Relaxed structures: Pn-3m SiC2N4(110) on Fm-3m NaI(100)

2 cells of SiC2N4(110) on 6 of NaI(100), with [1-10] along [011]; the film is strained by +1.9% and −3.9% in the plane and +1.5% along its normal. The learned potential PET-MAD placed the film on the substrate, for up to three pairs of terminations. DFT then relaxed up to 6 Å on each side of the interface, with the rest of the substrate held and the rest of the film rigid, and the same atoms of each slab alone.

The interface (32 C, 36 I, 64 N, 36 Na and 16 Si atoms), relaxed in r2SCAN+rVV10:
184
Lattice="9.0239 0 0 0 13.5359 0 0 0 51.2" pbc="T T F"
I 0.006 -0.001 6.843
I 4.518 -0.001 6.843
I 0.006 4.511 6.843
I 4.518 4.511 6.843
I 0.006 9.023 6.843
I 4.518 9.023 6.843
Na 2.263 2.256 7.016
Na 6.775 2.256 7.016
Na 2.263 6.768 7.016
Na 6.775 6.768 7.016
Na 2.263 11.28 7.016
Na 6.775 11.28 7.016
Na 0.012 0.005 10.053
Na 4.524 0.005 10.053
I 2.259 2.257 10.119
I 6.771 2.257 10.119
Na 0.012 4.517 10.053
Na 4.524 4.517 10.053
I 2.259 6.769 10.119
I 6.771 6.769 10.119
Na 0.012 9.028 10.053
Na 4.524 9.028 10.053
I 2.259 11.281 10.119
I 6.771 11.281 10.119
I 0 0 13.276
I 4.512 0 13.276
Na 2.256 2.256 13.276
Na 6.768 2.256 13.276
I 0 4.512 13.276
I 4.512 4.512 13.276
Na 2.256 6.768 13.276
Na 6.768 6.768 13.276
I 0 9.024 13.276
I 4.512 9.024 13.276
Na 2.256 11.28 13.276
Na 6.768 11.28 13.276
Na 0 0 16.466
Na 4.512 0 16.466
I 2.256 2.256 16.466
I 6.768 2.256 16.466
Na 0 4.512 16.466
Na 4.512 4.512 16.466
I 2.256 6.768 16.466
I 6.768 6.768 16.466
Na 0 9.024 16.466
Na 4.512 9.024 16.466
I 2.256 11.28 16.466
I 6.768 11.28 16.466
I 9.021 4.545 19.614
Na 6.758 6.792 19.64
I 0.004 9.057 19.648
I 8.996 0.019 19.65
Na 2.252 2.278 19.706
Na 6.745 2.291 19.746
I 4.496 4.542 19.692
I 4.498 9.058 19.669
Na 2.253 11.322 19.725
I 4.508 0.021 19.751
Na 2.258 6.79 19.76
Na 6.75 11.305 19.779
Na 8.992 4.601 22.712
Na 8.964 0.054 22.755
I 6.8 6.835 22.785
Na 4.506 9.084 22.802
Na 9.015 9.063 22.763
I 2.127 2.38 22.891
Na 4.521 4.542 22.907
Na 4.495 0.107 23.023
I 6.759 2.34 22.993
I 2.179 11.291 22.967
I 2.281 6.821 23.102
I 6.755 11.301 23.123
N 3.725 0.309 25.271
C 2.761 13.526 25.83
N 5.629 4.962 25.894
C 5.716 6.162 26.074
N 5.771 7.358 26.224
N 8.108 1.187 26.493
N 1.707 13.1 26.528
N 3.693 3.209 26.639
N 7.856 9.07 26.718
N 0.793 10.455 26.736
N 3.567 10.859 26.691
C 8.827 9.772 26.773
C 7.228 1.95 26.869
C 2.632 2.716 26.885
N 1.523 2.277 27.102
Si 5.155 3.879 27.13
Si 0.624 0.868 27.17
C 4.451 10.199 27.207
Si 2.043 11.449 27.167
N 6.343 2.668 27.277
Si 6.49 8.351 27.394
N 5.346 9.572 27.736
N 4.852 4.755 28.574
N 6.978 7.431 28.744
N 0.295 0.444 28.779
N 2.172 11.586 28.871
C 4.264 5.661 29.138
C 7.489 6.443 29.235
C 8.684 13.057 29.242
C 2.865 12.481 29.318
N 8.021 5.472 29.729
N 3.669 6.552 29.708
N 8.033 12.152 29.699
N 3.581 13.368 29.712
N 0.4 3.37 31.047
N 0.4 10.138 31.047
Si 3.603 0.838 31.066
N 4.989 1.769 31.051
N 2.269 1.87 31.103
C 1.333 2.618 31.068
C 5.833 2.62 31.055
N 6.69 3.461 31.077
Si 8.079 4.395 31.067
Si 3.603 7.606 31.066
N 4.989 8.537 31.051
N 2.269 8.638 31.103
C 1.333 9.386 31.068
C 5.833 9.388 31.055
N 6.69 10.229 31.077
Si 8.079 11.163 31.067
N 8.043 5.394 32.412
N 3.666 6.596 32.404
N 8.043 12.162 32.412
N 3.666 13.365 32.404
C 3.586 6.001 33.448
C 8.095 5.995 33.448
C 3.586 12.769 33.448
C 8.095 12.763 33.448
N 3.494 5.41 34.492
N 8.138 6.614 34.477
N 3.494 12.178 34.492
N 8.138 13.382 34.477
Si 8.115 0.838 35.829
N 0.477 1.769 35.814
C 1.321 2.62 35.819
C 5.845 2.618 35.831
N 4.912 3.37 35.81
N 2.178 3.461 35.841
Si 3.567 4.395 35.83
Si 8.115 7.606 35.829
N 0.477 8.537 35.814
C 1.321 9.388 35.819
C 5.845 9.386 35.831
N 4.912 10.138 35.81
N 2.178 10.229 35.841
Si 3.567 11.163 35.83
N 6.781 1.87 35.866
N 6.781 8.638 35.866
N 3.531 5.394 37.175
N 8.178 6.596 37.167
N 3.531 12.162 37.175
N 8.178 13.365 37.167
C 3.075 6.199 37.91
C 3.075 12.967 37.91
C 7.757 6.036 38.146
C 7.757 12.804 38.146
N 2.531 0.249 38.647
N 2.531 7.016 38.647
N 7.377 5.468 39.128
N 7.377 12.236 39.128
Si 3.174 1.501 39.498
Si 3.174 8.269 39.498
N 4.811 1.585 39.616
N 4.811 8.352 39.616
C 5.551 2.514 39.997
C 5.551 9.282 39.997
N 2.221 2.59 40.247
C 1.052 3.045 40.217
N 0 3.553 40.201
N 2.221 9.358 40.247
C 1.052 9.813 40.217
N 0 10.321 40.201
N 6.321 3.34 40.34
N 6.321 10.108 40.34
Si 7.589 4.522 40.509
Si 7.589 11.29 40.509
N 7.566 5.248 41.934
N 7.566 12.016 41.934
C 7.926 5.887 42.964
C 7.926 12.655 42.964
N 8.18 6.459 43.964
N 8.18 13.227 43.964

The strained slab of Pn-3m SiC2N4(110) alone (32 C, 64 N and 16 Si atoms), relaxed in r2SCAN+rVV10:
112
Lattice="9.0239 0 0 0 13.5359 0 0 0 33.6" pbc="T T F"
N 2.867 0.518 6.958
C 2.303 0.13 7.894
N 5.735 5.053 8.569
C 5.925 6.247 8.585
N 6.12 7.443 8.553
N 1.661 13.267 9.007
N 8.208 1.449 9.115
N 3.567 11.047 9.08
N 0.838 10.609 9.223
N 3.914 3.141 9.305
N 7.789 9.424 9.449
C 8.821 10.02 9.371
C 2.806 2.756 9.546
C 7.368 2.197 9.589
C 4.36 10.266 9.578
Si 2.071 11.649 9.628
Si 0.71 1.034 9.768
N 1.665 2.413 9.76
Si 5.26 4.009 9.822
Si 6.478 8.467 9.862
N 6.526 2.905 10.094
N 5.149 9.508 10.096
N 4.817 4.912 11.205
N 6.878 7.53 11.232
N 2.244 11.762 11.326
N 0.373 0.557 11.36
C 4.228 5.83 11.739
C 7.424 6.58 11.758
C 2.897 12.661 11.822
C 8.713 13.199 11.807
N 3.569 0.015 12.277
N 7.982 5.643 12.287
N 3.622 6.734 12.277
N 8.018 12.324 12.257
Si 3.574 1.019 13.632
N 4.961 1.951 13.617
C 1.305 2.8 13.634
C 5.805 2.802 13.621
N 0.371 3.552 13.613
N 6.661 3.643 13.643
Si 8.051 4.577 13.633
Si 3.574 7.787 13.632
N 4.961 8.719 13.617
C 1.305 9.567 13.634
C 5.805 9.57 13.621
N 0.371 10.32 13.613
N 6.661 10.411 13.643
Si 8.051 11.345 13.633
N 2.24 2.052 13.669
N 2.24 8.82 13.669
N 3.638 0.01 14.97
N 8.015 5.575 14.978
N 3.638 6.778 14.97
N 8.015 12.343 14.978
C 3.558 6.183 16.014
C 8.067 6.177 16.014
C 8.067 12.945 16.014
C 3.558 12.95 16.014
N 8.11 0.027 17.044
N 8.11 6.795 17.044
N 3.466 5.591 17.058
N 3.466 12.359 17.058
Si 8.086 1.019 18.395
N 0.449 1.951 18.38
N 6.752 2.052 18.432
C 1.293 2.802 18.385
C 5.817 2.8 18.397
N 2.149 3.643 18.407
N 4.883 3.552 18.377
Si 3.539 4.577 18.396
Si 8.086 7.787 18.395
N 0.449 8.719 18.38
N 6.752 8.82 18.432
C 1.293 9.57 18.385
C 5.817 9.567 18.397
N 4.883 10.32 18.377
N 2.149 10.411 18.407
Si 3.539 11.345 18.396
N 8.15 0.01 19.733
N 3.503 5.575 19.741
N 8.15 6.778 19.733
N 3.503 12.343 19.741
C 3.047 6.381 20.477
C 3.047 13.149 20.477
C 7.729 6.218 20.712
C 7.729 12.986 20.712
N 2.503 0.43 21.213
N 2.503 7.198 21.213
N 7.349 5.649 21.694
N 7.349 12.417 21.694
Si 3.145 1.682 22.064
Si 3.145 8.45 22.064
N 4.783 1.766 22.182
N 4.783 8.534 22.182
C 5.523 2.695 22.563
C 5.523 9.463 22.563
N 2.193 2.771 22.813
C 1.024 3.227 22.783
N 8.995 3.735 22.767
N 2.193 9.539 22.813
C 1.024 9.995 22.783
N 8.995 10.503 22.767
N 6.293 3.521 22.906
N 6.293 10.29 22.906
Si 7.561 4.704 23.075
Si 7.561 11.472 23.075
N 7.538 5.43 24.5
N 7.538 12.198 24.5
C 7.898 6.069 25.53
C 7.898 12.837 25.53
N 8.152 6.641 26.53
N 8.152 13.409 26.53
